Relaxed crystal structures

AgI (Fm-3m), relaxed in r2SCAN:
{"group": "Fm-3m", "cell": {"a": 6.127}, "sites": [["Ag", "4a", 0, 0, 0], ["I", "4b", 0.5, 0.5, 0.5]]}

InCl (Fm-3m), relaxed in r2SCAN+rVV10:
{"group": "Fm-3m", "cell": {"a": 6.319}, "sites": [["In", "4a", 0, 0, 0], ["Cl", "4b", 0.5, 0.5, 0.5]]}

LiI (Fm-3m), relaxed in r2SCAN+rVV10:
{"group": "Fm-3m", "cell": {"a": 5.964}, "sites": [["Li", "4a", 0, 0, 0], ["I", "4b", 0.5, 0.5, 0.5]]}

AgAt (Fm-3m), relaxed in r2SCAN+rVV10:
{"group": "Fm-3m", "cell": {"a": 6.221}, "sites": [["Ag", "4a", 0, 0, 0], ["At", "4b", 0.5, 0.5, 0.5]]}

LiAt (Fm-3m), relaxed in r2SCAN+rVV10:
{"group": "Fm-3m", "cell": {"a": 6.169}, "sites": [["Li", "4a", 0, 0, 0], ["At", "4b", 0.5, 0.5, 0.5]]}
